Relaxed surfaces of Mg3Ba2Cs2C6O18 (R-3)

Miller indices refer to the conventional cell with roughly a = 5.0 Å, c = 55.6 Å. A slab's termination, or an adsorbate's site, needn't be the most stable one. Unless it was free, the lattice is the bulk crystal's, which may come from another functional.

A (0001) slab (2 Ba, 6 C, 2 Cs, 3 Mg and 18 O atoms), relaxed in r2SCAN+rVV10:
31
Lattice="5.0588 0 0 -2.5294 4.381 0 0 0 32.5282" pbc="T T F"
Cs 0 0 8.157
O -1.116 2.287 9.583
O 1.107 2.271 9.583
C 0 2.921 9.624
O 0.009 4.204 9.583
Mg 2.529 1.46 10.824
C 0 0 12.025
O 1.127 0.614 12.061
O 3.964 0.669 12.061
O 2.498 3.098 12.061
Ba 0 2.921 13.522
O 1.52 0.665 15.041
O 3.722 0.984 15.041
O 2.345 2.732 15.041
C 2.529 1.46 15.074
Mg 0 0 16.264
O 0.184 1.649 17.487
C 0 2.921 17.454
O -1.193 3.397 17.487
O 1.009 3.716 17.487
Ba 2.529 1.46 19.007
C 0 0 20.503
O 0.032 1.283 20.468
O -1.434 3.712 20.468
O 1.402 3.767 20.468
Mg 0 2.921 21.704
O 2.521 0.177 22.946
C 2.529 1.46 22.904
O 1.422 2.11 22.946
O 3.645 2.094 22.946
Cs 0 0 24.371

A (0001) slab (4 Ba, 12 C, 4 Cs, 6 Mg and 36 O atoms), relaxed in r2SCAN+rVV10 with the first 32 atoms held:
62
Lattice="5.0588 0 0 -2.5294 4.381 0 0 0 50.9823" pbc="T T F"
Mg 0 0 16.264
C 0 2.921 17.445
O 0.241 1.665 17.476
O -1.208 3.34 17.476
O 0.967 3.757 17.476
Ba 2.529 1.46 19.027
C 0 0 20.52
O 0.037 1.276 20.485
O -1.443 3.711 20.485
O 1.406 3.775 20.485
Mg 0 2.921 21.719
C 2.529 1.46 22.923
O 2.521 0.184 22.961
O 1.428 2.105 22.961
O 3.639 2.092 22.961
Cs 0 0 24.338
Cs 0 2.921 26.644
O 1.42 0.829 28.022
O 3.631 0.815 28.022
O 2.537 2.737 28.022
C 2.529 1.46 28.06
Mg 0 0 29.263
O -0.037 1.645 30.497
C 0 2.921 30.462
O 1.123 3.527 30.497
O -1.087 3.59 30.497
Ba 2.529 1.46 31.955
C 0 0 33.537
O -0.241 1.256 33.506
O 1.562 3.545 33.506
O -1.322 3.962 33.506
Mg 0 2.921 34.718
Cs 0 0 8.155
O -1.116 2.286 9.581
O 1.107 2.272 9.581
C 0 2.921 9.622
O 0.009 4.204 9.581
Mg 2.529 1.46 10.823
C 0 0 12.022
O 1.127 0.614 12.058
O 3.963 0.669 12.058
O 2.498 3.098 12.058
Ba 0 2.921 13.514
O 1.538 0.642 15.048
O 3.733 1.011 15.048
O 2.316 2.728 15.048
C 2.529 1.46 15.081
O 2.742 0.193 35.934
C 2.529 1.46 35.901
O 1.325 1.91 35.934
O 3.52 2.278 35.934
Ba 0 0 37.469
O -1.127 2.306 38.924
O 1.095 2.252 38.924
O 0.031 4.204 38.924
C 0 2.921 38.96
Mg 2.529 1.46 40.16
C 0 0 41.36
O 1.116 0.634 41.402
O 3.952 0.649 41.402
O 2.521 3.098 41.402
Cs 0 2.921 42.827
